Relaxed point defects in Na8Bi7SbO24 (R3)

Each is one defect in a periodic cell, named by the atoms that it adds and removes. Nearby atoms may have rearranged, and its site needn't be the most stable one. Unless it was free, the lattice is the bulk crystal's, which may come from another functional.

One interstitial Na atom (Bi28Na33O96Sb4, charge +1), loosely relaxed in r2SCAN:
161
Lattice="0 12.825 5.3026 11.1068 -6.4125 5.3026 11.1068 6.4125 -5.3026" pbc="T T T"
O 9.99 4.968 -3.827
O 12.926 6.172 -3.824
O 10.418 8.106 -3.84
Bi 11.105 6.414 -2.796
Bi 8.329 4.807 -2.464
Bi 13.895 4.814 -2.471
Bi 11.091 9.628 -2.482
O 9.026 3.108 -1.431
O 14.546 3.105 -1.432
O 6.521 5.105 -1.434
O 12.087 5.064 -1.431
O 9.45 6.253 -1.432
O 15.025 6.286 -1.441
O 11.777 7.939 -1.439
O 9.283 9.876 -1.435
O 12.276 11.019 -1.426
Na 5.554 3.206 -0.543
Na 13.836 8.035 -0.47
Na 11.121 3.165 -0.432
Na 16.668 3.204 -0.435
Na 8.287 8.027 -0.438
Na 11.104 12.819 -0.436
Na 16.659 9.62 0.003
Na 2.77 1.592 0.42
Na 8.343 1.603 0.421
Na 13.888 1.595 0.445
Na 19.442 1.611 0.439
Na 5.549 6.424 0.421
Na 11.111 6.412 0.449
Na 8.336 11.214 0.438
Na 11.098 16.031 0.446
Na 16.62 6.345 0.487
Na 13.844 11.296 0.485
O 4.894 1.72 1.371
O 7.171 3.378 1.371
O 4.597 4.521 1.371
O 13.247 6.482 1.449
O 15.65 14.143 1.449
O 4.446 -1.423 1.475
O 9.984 -1.444 1.463
O 15.538 -1.406 1.48
O 7.366 -0.246 1.463
O 12.916 -0.245 1.476
O 18.473 -0.236 1.476
O 10.407 1.695 1.478
O 15.965 1.772 1.498
O 18.243 3.327 1.492
O 1.657 3.363 1.462
O 12.762 3.364 1.466
O 15.75 4.509 1.498
O 10.117 4.561 1.475
O 21.212 4.562 1.464
O 2.098 6.481 1.475
O 7.64 6.502 1.462
O 18.726 6.511 1.465
O 4.436 8.164 1.478
O 10.007 8.206 1.464
O 7.366 9.369 1.463
O 12.938 9.386 1.466
O 4.862 11.308 1.476
O 10.421 11.394 1.493
O 7.219 12.977 1.476
O 12.69 12.963 1.498
O 10.213 14.145 1.499
O 7.674 16.103 1.48
O 13.194 16.122 1.466
O 15.61 8.241 1.555
O 18.379 9.397 1.555
O 15.993 11.216 1.555
Bi 5.562 0.041 2.493
Bi 11.106 -0.003 2.507
Bi 16.66 0.053 2.505
Sb 5.554 3.206 2.519
Bi 2.808 4.781 2.492
Bi 8.291 4.795 2.492
Bi 13.918 4.774 2.507
Bi 19.389 4.785 2.498
Bi 5.557 9.619 2.507
Bi 11.112 9.673 2.498
Bi 8.376 14.402 2.504
Bi 13.836 14.416 2.507
Bi 8.329 -1.622 2.821
Bi 13.887 -1.603 2.839
Bi 11.098 3.213 2.831
Sb 16.655 3.203 2.758
Bi 2.775 8.004 2.831
Bi 8.348 8.025 2.821
Bi 13.873 8.004 2.821
Bi 19.453 8.011 2.822
Bi 16.661 9.618 2.811
Bi 5.552 12.827 2.839
Sb 11.107 12.831 2.759
Bi 16.656 12.839 2.821
O 6.225 1.712 3.695
O 3.923 3.371 3.694
O 6.511 4.536 3.694
O 17.315 1.644 3.794
O 14.973 3.423 3.798
O 17.683 4.565 3.783
O 11.773 11.26 3.783
O 9.427 13.039 3.794
O 12.138 14.178 3.799
O 9.017 -3.312 3.868
O 14.531 -3.318 3.868
O 12.073 -1.357 3.871
O 6.533 -1.291 3.877
O 9.449 -0.183 3.863
O 15.009 -0.151 3.872
O 11.784 1.523 3.872
O 9.257 3.456 3.861
O 12.251 4.632 3.87
O 3.484 6.288 3.861
O 8.96 6.303 3.876
O 14.575 6.315 3.861
O 20.099 6.302 3.856
O 0.97 8.293 3.87
O 6.541 8.274 3.862
O 12.071 8.299 3.856
O 3.897 9.443 3.872
O 9.467 9.465 3.868
O 20.565 9.464 3.861
O 6.244 11.133 3.871
O 3.732 13.072 3.872
O 14.841 13.075 3.86
O 6.714 14.243 3.868
O 17.812 14.253 3.856
O 17.704 8.239 4.007
O 14.946 9.403 4.008
O 17.332 11.211 4.008
Na 8.338 1.554 4.834
Na 5.588 6.446 4.833
Na 11.118 -3.251 4.865
Na 13.912 1.636 4.87
Na 16.664 6.341 4.906
Na 11.106 6.418 4.867
Na 2.735 11.229 4.871
Na 8.363 11.253 4.865
Na 13.821 11.252 4.906
Na 19.497 11.26 4.906
Na 13.888 4.818 5.749
Na 11.098 9.619 5.742
Na 11.105 0.005 5.752
Na 8.412 4.808 5.788
Na 5.55 9.616 5.752
Na 16.66 9.619 5.927
O 9.978 1.819 6.752
O 12.92 2.958 6.769
O 10.435 4.973 6.8
O 7.212 6.548 6.767
O 12.697 6.527 6.801
O 10.211 7.722 6.796
O 15.662 7.745 6.782
O 7.657 9.676 6.767
O 13.184 9.703 6.778
Bi 11.121 3.253 7.81
Bi 8.375 7.985 7.8
Bi 13.838 7.988 7.807
Sb 11.112 6.409 8.061
O 11.763 4.843 9.102
O 9.418 6.618 9.085
O 12.132 7.76 9.097

Bi in place of one Na atom (Bi29Na31O96Sb4, charge +2), relaxed in r2SCAN:
160
Lattice="0 12.825 5.3026 11.1068 -6.4125 5.3026 11.1068 6.4125 -5.3026" pbc="T T T"
O 9.962 4.95 -3.848
O 12.947 6.153 -3.848
O 10.412 8.137 -3.848
Bi 11.107 6.413 -2.937
Bi 8.297 4.791 -2.476
Bi 13.917 4.79 -2.477
Bi 11.107 9.658 -2.477
O 9.027 3.124 -1.435
O 14.524 3.092 -1.421
O 6.522 5.114 -1.421
O 12.039 5.094 -1.437
O 9.5 6.265 -1.436
O 14.994 6.256 -1.436
O 11.782 7.879 -1.437
O 9.298 9.858 -1.436
O 12.274 11.033 -1.421
Na 11.121 3.05 -0.481
Na 8.186 8.083 -0.482
Na 14.013 8.106 -0.481
Na 5.548 3.203 -0.449
Na 16.667 3.203 -0.449
Na 11.108 12.833 -0.449
Na 2.8 1.602 0.411
Na 8.33 1.598 0.431
Na 13.892 1.59 0.432
Na 19.426 1.625 0.411
Na 5.537 6.413 0.432
Bi 11.107 6.414 0.376
Na 16.666 6.416 0.431
Na 8.325 11.226 0.43
Na 13.892 11.236 0.433
Na 11.094 16.012 0.411
O 9.976 -1.434 1.44
O 7.352 -0.24 1.449
O 12.75 3.422 1.407
O 10.127 4.606 1.43
O 7.696 6.486 1.407
O 13.162 6.469 1.43
O 18.748 6.489 1.448
O 10.034 8.166 1.431
O 12.877 9.334 1.41
O 18.469 9.358 1.44
O 4.877 11.315 1.439
O 7.222 12.992 1.448
O 4.443 -1.414 1.466
O 15.553 -1.416 1.456
O 12.919 -0.251 1.456
O 18.483 -0.221 1.49
O 10.428 1.711 1.454
O 4.855 1.773 1.491
O 15.962 1.778 1.486
O 1.673 3.343 1.49
O 7.15 3.315 1.489
O 18.252 3.319 1.491
O 4.665 4.527 1.486
O 15.769 4.537 1.489
O 21.218 4.556 1.466
O 2.103 6.478 1.456
O 4.43 8.176 1.455
O 15.519 8.177 1.455
O 7.375 9.352 1.454
O 15.974 11.314 1.455
O 10.402 11.389 1.49
O 12.694 12.935 1.486
O 10.215 14.149 1.491
O 15.665 14.178 1.456
O 7.66 16.099 1.466
O 13.167 16.118 1.489
Bi 11.108 -0.017 2.49
Bi 5.557 0.052 2.493
Bi 16.642 0.05 2.495
Bi 2.828 4.801 2.495
Bi 8.257 4.779 2.503
Bi 13.947 4.763 2.502
Bi 19.39 4.787 2.493
Bi 5.538 9.627 2.49
Bi 16.676 9.629 2.49
Bi 11.117 9.699 2.504
Bi 8.373 14.4 2.493
Bi 13.85 14.389 2.494
Sb 5.544 3.205 2.744
Sb 16.666 3.2 2.744
Sb 11.11 12.835 2.744
Bi 8.32 -1.606 2.809
Bi 13.888 -1.617 2.814
Bi 11.133 3.187 2.819
Bi 2.763 8.02 2.814
Bi 8.3 8.004 2.819
Bi 19.446 8.01 2.809
Bi 13.889 8.05 2.82
Bi 5.555 12.836 2.808
Bi 16.671 12.836 2.814
O 12.073 -1.367 3.848
O 9.443 -0.147 3.835
O 11.826 1.509 3.841
O 6.194 1.646 3.79
O 17.285 1.635 3.789
O 14.974 3.414 3.78
O 3.878 3.451 3.788
O 9.308 3.468 3.816
O 17.691 4.543 3.789
O 6.575 4.563 3.781
O 12.253 4.647 3.827
O 9.003 6.303 3.828
O 14.556 6.328 3.817
O 6.5 8.242 3.841
O 12.064 8.29 3.829
O 17.621 8.251 3.835
O 9.456 9.443 3.818
O 3.886 9.466 3.849
O 14.996 9.488 3.843
O 6.258 11.134 3.835
O 17.362 11.14 3.849
O 11.77 11.263 3.783
O 9.434 13.051 3.789
O 12.156 14.155 3.788
O 9.016 -3.289 3.862
O 14.537 -3.318 3.859
O 6.518 -1.305 3.858
O 15.005 -0.168 3.861
O 3.458 6.328 3.861
O 20.086 6.297 3.858
O 0.965 8.309 3.859
O 20.556 9.453 3.862
O 3.749 13.074 3.861
O 14.857 13.079 3.86
O 6.717 14.246 3.858
O 17.819 14.249 3.86
Na 11.12 -3.246 4.854
Na 8.283 1.613 4.857
Na 13.922 1.621 4.871
Na 5.549 6.371 4.871
Na 11.108 6.413 4.904
Na 16.675 6.368 4.857
Na 2.735 11.23 4.853
Na 13.849 11.247 4.871
Na 8.362 11.258 4.856
Na 19.466 11.255 4.853
Na 11.101 0.007 5.738
Na 8.333 4.801 5.747
Na 13.89 4.817 5.747
Na 5.56 9.623 5.738
Na 11.098 9.621 5.748
Na 16.659 9.614 5.739
O 7.221 6.584 6.75
O 13.198 9.693 6.749
O 9.991 1.8 6.753
O 12.903 2.963 6.75
O 10.407 4.982 6.796
O 12.697 6.522 6.796
O 10.218 7.736 6.796
O 15.661 7.753 6.753
O 7.669 9.687 6.754
Bi 11.099 3.259 7.798
Bi 8.379 7.997 7.799
Bi 13.843 7.984 7.798
Sb 11.107 6.413 8.058
O 11.752 4.844 9.095
O 9.425 6.639 9.095
O 12.143 7.757 9.095

One Na vacancy (Bi28Na31O96Sb4, charge -1), loosely relaxed in r2SCAN:
159
Lattice="0 12.825 5.3026 11.1068 -6.4125 5.3026 11.1068 6.4125 -5.3026" pbc="T T T"
O 12.894 6.142 -3.884
O 9.977 4.97 -3.846
O 10.415 8.104 -3.84
Bi 11.111 6.41 -2.809
Bi 8.326 4.81 -2.485
Bi 13.891 4.798 -2.525
Bi 11.109 9.626 -2.481
O 14.526 3.095 -1.454
O 12.073 5.035 -1.475
O 14.952 6.254 -1.48
O 11.828 7.928 -1.458
O 9.021 3.115 -1.44
O 6.524 5.093 -1.439
O 9.446 6.258 -1.448
O 9.298 9.868 -1.433
O 12.261 11.045 -1.44
Na 5.547 3.201 -0.447
Na 11.123 3.164 -0.437
Na 16.643 3.315 -0.392
Na 8.286 8.028 -0.441
Na 14.011 7.999 -0.397
Na 11.107 12.823 -0.437
Na 2.785 1.586 0.44
Na 8.331 1.614 0.44
Na 13.894 1.603 0.431
Na 19.435 1.617 0.426
Na 5.547 6.414 0.434
Na 11.118 6.415 0.438
Na 8.333 11.211 0.432
Na 13.895 11.219 0.435
Na 11.096 16.034 0.434
O 9.992 -1.43 1.437
O 1.663 3.37 1.45
O 13.196 16.09 1.43
O 4.457 -1.402 1.457
O 15.548 -1.424 1.469
O 12.921 -0.252 1.461
O 7.338 -0.228 1.451
O 18.461 -0.242 1.457
O 10.425 1.7 1.455
O 4.854 1.762 1.49
O 15.958 1.757 1.51
O 7.14 3.347 1.452
O 18.257 3.289 1.531
O 12.773 3.376 1.46
O 4.644 4.537 1.469
O 15.757 4.477 1.511
O 21.216 4.542 1.468
O 10.116 4.558 1.463
O 2.099 6.484 1.462
O 7.644 6.491 1.451
O 13.188 6.486 1.496
O 18.809 6.497 1.462
O 4.43 8.173 1.461
O 9.994 8.203 1.462
O 15.501 8.225 1.467
O 7.365 9.365 1.459
O 12.897 9.384 1.46
O 18.492 9.39 1.495
O 4.868 11.312 1.46
O 15.983 11.319 1.466
O 10.401 11.393 1.5
O 12.696 12.929 1.494
O 7.222 12.989 1.455
O 10.217 14.151 1.495
O 15.667 14.171 1.458
O 7.66 16.099 1.462
Bi 11.107 0.007 2.496
Bi 16.655 0.043 2.506
Bi 2.813 4.788 2.493
Bi 8.289 4.777 2.492
Bi 13.947 4.794 2.498
Bi 19.384 4.786 2.503
Bi 5.555 9.616 2.497
Bi 16.66 9.609 2.503
Bi 11.104 9.668 2.501
Bi 8.375 14.408 2.497
Bi 13.845 14.394 2.495
Bi 5.551 0.054 2.57
Sb 5.549 3.215 2.713
Bi 8.32 -1.599 2.78
Bi 13.887 -1.611 2.819
Bi 11.114 3.215 2.821
Sb 16.651 3.2 2.776
Bi 2.766 8.015 2.818
Bi 8.337 8.003 2.815
Bi 13.885 8.025 2.832
Bi 19.447 7.997 2.832
Bi 5.556 12.832 2.816
Sb 11.106 12.824 2.751
Bi 16.663 12.835 2.822
O 6.24 1.688 3.743
O 9.028 -3.291 3.839
O 6.541 -1.36 3.827
O 12.07 -1.367 3.849
O 9.444 -0.16 3.839
O 17.305 1.625 3.807
O 3.872 3.432 3.77
O 14.971 3.423 3.821
O 17.694 4.542 3.811
O 6.574 4.571 3.757
O 6.256 11.137 3.847
O 11.755 11.262 3.792
O 9.42 13.045 3.785
O 12.135 14.175 3.783
O 14.532 -3.321 3.862
O 15.004 -0.17 3.873
O 11.811 1.517 3.853
O 9.282 3.436 3.854
O 12.266 4.626 3.867
O 3.464 6.322 3.861
O 8.987 6.298 3.863
O 14.564 6.325 3.882
O 20.091 6.295 3.894
O 0.971 8.308 3.869
O 6.521 8.25 3.85
O 12.075 8.316 3.873
O 17.634 8.26 3.871
O 3.892 9.463 3.852
O 9.451 9.456 3.862
O 15.001 9.47 3.883
O 20.567 9.454 3.876
O 17.356 11.143 3.86
O 3.74 13.071 3.859
O 14.843 13.071 3.864
O 6.708 14.249 3.858
O 17.807 14.271 3.855
Na 16.674 6.364 4.848
Na 11.116 -3.25 4.866
Na 8.184 1.553 4.908
Na 13.914 1.634 4.867
Na 5.564 6.366 4.866
Na 11.115 6.413 4.86
Na 2.733 11.23 4.856
Na 13.838 11.232 4.866
Na 8.363 11.258 4.855
Na 19.467 11.253 4.861
Na 11.086 0.001 5.742
Na 8.336 4.797 5.732
Na 13.891 4.816 5.731
Na 5.557 9.629 5.75
Na 11.095 9.62 5.735
Na 16.66 9.619 5.741
O 7.686 9.677 6.726
O 10.005 1.8 6.771
O 12.912 2.972 6.765
O 10.409 4.981 6.796
O 12.699 6.521 6.796
O 7.225 6.576 6.76
O 10.218 7.734 6.794
O 15.665 7.759 6.765
O 13.188 9.693 6.759
Bi 11.102 3.256 7.805
Bi 8.374 7.999 7.795
Bi 13.841 7.985 7.799
Sb 11.103 6.415 8.051
O 11.758 4.849 9.088
O 9.42 6.631 9.087
O 12.135 7.763 9.086
